Relaxed structures from a DFT study of NH2 adsorbed on Mo(321)

They can include metastable forms and reference structures, such as a clean host or a free molecule. Learned potentials proposed many of the starting structures, and made any amorphous part.

A slab (H2Mo66N), relaxed in rev-vdW-DF2 with the first 30 atoms held:
69
Lattice="9.9571 0 0 -1.9914 11.1768 0 0 0 25" pbc="T T F"
Mo 0 0 6
Mo 7.966 1.863 6
Mo 5.974 3.726 6
Mo 3.983 5.588 6
Mo 1.991 7.451 6
Mo 0 9.314 6
Mo 2.987 0.532 6.841
Mo 0.996 2.395 6.841
Mo 8.961 4.258 6.841
Mo 6.97 6.121 6.841
Mo 4.978 7.983 6.841
Mo 2.987 9.846 6.841
Mo 5.974 1.065 7.683
Mo 3.983 2.927 7.683
Mo 1.991 4.79 7.683
Mo 0 6.653 7.683
Mo 7.966 8.516 7.683
Mo 5.974 10.379 7.683
Mo 8.961 1.597 8.525
Mo 6.97 3.46 8.525
Mo 4.978 5.322 8.525
Mo 2.987 7.185 8.525
Mo 0.996 9.048 8.525
Mo -0.996 10.911 8.525
Mo 3.983 0.266 9.366
Mo 1.991 2.129 9.366
Mo 0 3.992 9.366
Mo 7.966 5.854 9.366
Mo 5.974 7.717 9.366
Mo 3.983 9.58 9.366
Mo 6.986 0.791 10.214
Mo 4.997 2.663 10.212
Mo 3.009 4.521 10.218
Mo 1.018 6.383 10.217
Mo -0.972 8.244 10.219
Mo 6.985 10.103 10.222
Mo 0.038 1.301 11.069
Mo 8.002 3.164 11.068
Mo 6.013 5.03 11.07
Mo 4.026 6.898 11.072
Mo 2.031 8.761 11.069
Mo 0.031 10.617 11.066
Mo 4.983 0.006 11.855
Mo 3.022 1.85 11.901
Mo 1.03 3.707 11.901
Mo -0.959 5.568 11.908
Mo 7.009 7.432 11.9
Mo 4.999 9.312 11.918
Mo 7.967 0.509 12.771
Mo 5.99 2.358 12.774
Mo 4.002 4.237 12.774
Mo 2.018 6.107 12.767
Mo 0.023 7.968 12.776
Mo 7.973 9.819 12.79
Mo 0.962 1.096 13.477
Mo 8.925 2.939 13.475
Mo 6.94 4.814 13.479
Mo 4.957 6.692 13.482
Mo 2.97 8.563 13.464
Mo 0.994 10.414 13.47
Mo 3.999 1.546 14.231
Mo 1.953 3.441 14.217
Mo -0.014 5.284 14.218
Mo 7.942 7.157 14.233
Mo 5.976 8.995 14.291
Mo 3.981 10.929 14.315
N 5.162 10.113 15.932
H 5.794 10.786 16.38
H 4.67 9.595 16.667

A slab (H2Mo66N), relaxed in rev-vdW-DF2 with the first 30 atoms held:
69
Lattice="9.9571 0 0 -1.9914 11.1768 0 0 0 25" pbc="T T F"
Mo 0 0 6
Mo 7.966 1.863 6
Mo 5.974 3.726 6
Mo 3.983 5.588 6
Mo 1.991 7.451 6
Mo 0 9.314 6
Mo 2.987 0.532 6.841
Mo 0.996 2.395 6.841
Mo 8.961 4.258 6.841
Mo 6.97 6.121 6.841
Mo 4.978 7.983 6.841
Mo 2.987 9.846 6.841
Mo 5.974 1.065 7.683
Mo 3.983 2.927 7.683
Mo 1.991 4.79 7.683
Mo 0 6.653 7.683
Mo 7.966 8.516 7.683
Mo 5.974 10.379 7.683
Mo 8.961 1.597 8.525
Mo 6.97 3.46 8.525
Mo 4.978 5.322 8.525
Mo 2.987 7.185 8.525
Mo 0.996 9.048 8.525
Mo -0.996 10.911 8.525
Mo 3.983 0.266 9.366
Mo 1.991 2.129 9.366
Mo 0 3.992 9.366
Mo 7.966 5.854 9.366
Mo 5.974 7.717 9.366
Mo 3.983 9.58 9.366
Mo 6.99 0.795 10.221
Mo 4.999 2.654 10.219
Mo 3.012 4.516 10.21
Mo 1.016 6.375 10.214
Mo -0.972 8.24 10.217
Mo 6.993 10.106 10.21
Mo 0.038 1.315 11.09
Mo 8.006 3.177 11.068
Mo 6.021 5.028 11.065
Mo 4.024 6.891 11.066
Mo 2.027 8.76 11.068
Mo 0.035 10.63 11.076
Mo 3.034 1.837 11.904
Mo 1.038 3.685 11.919
Mo -0.957 5.56 11.9
Mo 7.012 7.426 11.905
Mo 5.015 9.285 11.901
Mo 3.017 11.151 11.901
Mo 7.964 0.512 12.715
Mo 6.014 2.385 12.769
Mo 4.026 4.245 12.778
Mo 2.021 6.112 12.753
Mo 0.024 7.975 12.774
Mo 7.98 9.84 12.771
Mo 6.968 4.795 13.487
Mo 4.947 6.681 13.478
Mo 2.959 8.529 13.481
Mo 0.953 10.414 13.495
Mo 0.959 1.044 13.575
Mo 8.973 2.972 13.594
Mo 3.983 1.579 14.222
Mo 2.045 3.473 14.21
Mo 0.001 5.317 14.212
Mo 7.945 7.166 14.221
Mo 5.947 9.015 14.218
Mo 3.955 10.876 14.204
N 9.567 1.607 15.177
H 8.929 0.857 15.466
H -0.035 2.071 16.019
